Relaxed crystal structures

Sc2VC2 (P-3m1), relaxed in r2SCAN:
{"group": "P-3m1", "cell": {"a": 3.139, "c": 7.838}, "sites": [["V", "1a", 0, 0, 0], ["C", "2d", "1/3", "2/3", 0.1485], ["Sc", "2d", "2/3", "1/3", 0.3078]]}

Sc3V2C4 (R-3m), relaxed in r2SCAN:
{"group": "R-3m", "cell": {"a": 3.257, "c": 35.84}, "sites": [["Sc", "3a", 0, 0, 0], ["Sc", "6c", 0, 0, 0.1271], ["V", "6c", 0, 0, 0.3971], ["C", "6c", 0, 0, 0.2916], ["C", "6c", 0, 0, 0.2449]]}

Lu12V8C19 (R-3m), relaxed in r2SCAN:
{"group": "R-3m", "cell": {"a": 6.709, "c": 37.007}, "sites": [["Lu", "6c", 0, 0, 0.3699], ["Lu", "18h", 0.8297, 0.1703, 0.0374], ["Lu", "3b", 0, 0, 0.5], ["Lu", "9d", 0.5, 0, 0.5], ["V", "6c", 0, 0, 0.1026], ["V", "18h", 0.4996, 0.5004, 0.1034], ["C", "6c", 0, 0, 0.2513], ["C", "18h", 0.1672, 0.8328, 0.0823], ["C", "6c", 0, 0, 0.2091], ["C", "18h", 0.1664, 0.8336, 0.1245], ["C", "9e", 0.5, 0, 0]]}

Sc10V10C19 (R-3m), relaxed in r2SCAN:
{"group": "R-3m", "cell": {"a": 6.481, "c": 35.071}, "sites": [["V", "6c", 0, 0, 0.3639], ["Sc", "18h", 0.8305, 0.1695, 0.0365], ["Sc", "3b", 0, 0, 0.5], ["Sc", "9d", 0.5, 0, 0.5], ["V", "6c", 0, 0, 0.1013], ["V", "18h", 0.4982, 0.5018, 0.1014], ["C", "6c", 0, 0, 0.2542], ["C", "18h", 0.1675, 0.8325, 0.0783], ["C", "6c", 0, 0, 0.2095], ["C", "18h", 0.1673, 0.8327, 0.1245], ["C", "9e", 0.5, 0, 0]]}

Sc12V8C19 (R-3m), relaxed in LDA:
{"group": "R-3m", "cell": {"a": 6.457, "c": 35.037}, "sites": [["Sc", "6c", 0, 0, 0.3692], ["Sc", "18h", 0.828, 0.172, 0.0367], ["Sc", "3b", 0, 0, 0.5], ["Sc", "9d", 0.5, 0, 0.5], ["V", "6c", 0, 0, 0.102], ["V", "18h", 0.4996, 0.5004, 0.103], ["C", "6c", 0, 0, 0.253], ["C", "18h", 0.167, 0.833, 0.0802], ["C", "6c", 0, 0, 0.2081], ["C", "18h", 0.1663, 0.8337, 0.1253], ["C", "9e", 0.5, 0, 0]]}

Sc12V8C19 (P2/m), relaxed in r2SCAN:
{"group": "P2/m", "cell": {"a": 5.673, "b": 6.56, "c": 12.043, "beta": 99.01}, "sites": [["Sc", "2m", 0.3846, 0, 0.1105], ["Sc", "2n", 0.3675, 0.5, 0.1072], ["Sc", "4o", 0.8644, 0.2593, 0.1103], ["Sc", "1g", 0.5, 0, 0.5], ["Sc", "1h", 0.5, 0.5, 0.5], ["Sc", "2k", 0, 0.2499, 0.5], ["V", "2m", 0.1023, 0, 0.3058], ["V", "2n", 0.1046, 0.5, 0.3095], ["V", "4o", 0.6028, 0.2503, 0.3094], ["C", "2m", 0.7469, 0, 0.2423], ["C", "2n", 0.7475, 0.5, 0.2423], ["C", "4o", 0.2479, 0.2506, 0.2422], ["C", "2m", 0.7921, 0, 0.3752], ["C", "2n", 0.7925, 0.5, 0.3754], ["C", "4o", 0.2916, 0.2493, 0.3756], ["C", "1b", 0, 0.5, 0], ["C", "2j", 0.5, 0.2444, 0]]}

Sc12V8C19 (R3m), relaxed in r2SCAN:
{"group": "R3m", "cell": {"a": 6.538, "c": 35.926}, "sites": [["Sc", "3a", 0, 0, 0.3692], ["Sc", "3a", 0, 0, 0.6321], ["Sc", "9b", 0.8326, 0.1674, 0.0363], ["Sc", "9b", 0.163, 0.837, 0.9671], ["Sc", "3a", 0, 0, 0.5011], ["Sc", "9b", 0.5, 0.5, 0.501], ["V", "3a", 0, 0, 0.1038], ["V", "3a", 0, 0, 0.8983], ["V", "9b", 0.5, 0.5, 0.1036], ["V", "9b", 0.4935, 0.5065, 0.8977], ["C", "3a", 0, 0, 0.749], ["C", "9b", 0.1666, 0.8334, 0.0824], ["C", "9b", 0.8342, 0.1658, 0.9197], ["C", "3a", 0, 0, 0.2059], ["C", "3a", 0, 0, 0.7931], ["C", "9b", 0.1669, 0.8331, 0.1264], ["C", "9b", 0.8307, 0.1693, 0.8762], ["C", "9b", 0.4999, 0.5001, 0.0009], ["C", "3a", 0, 0, 0.002]]}
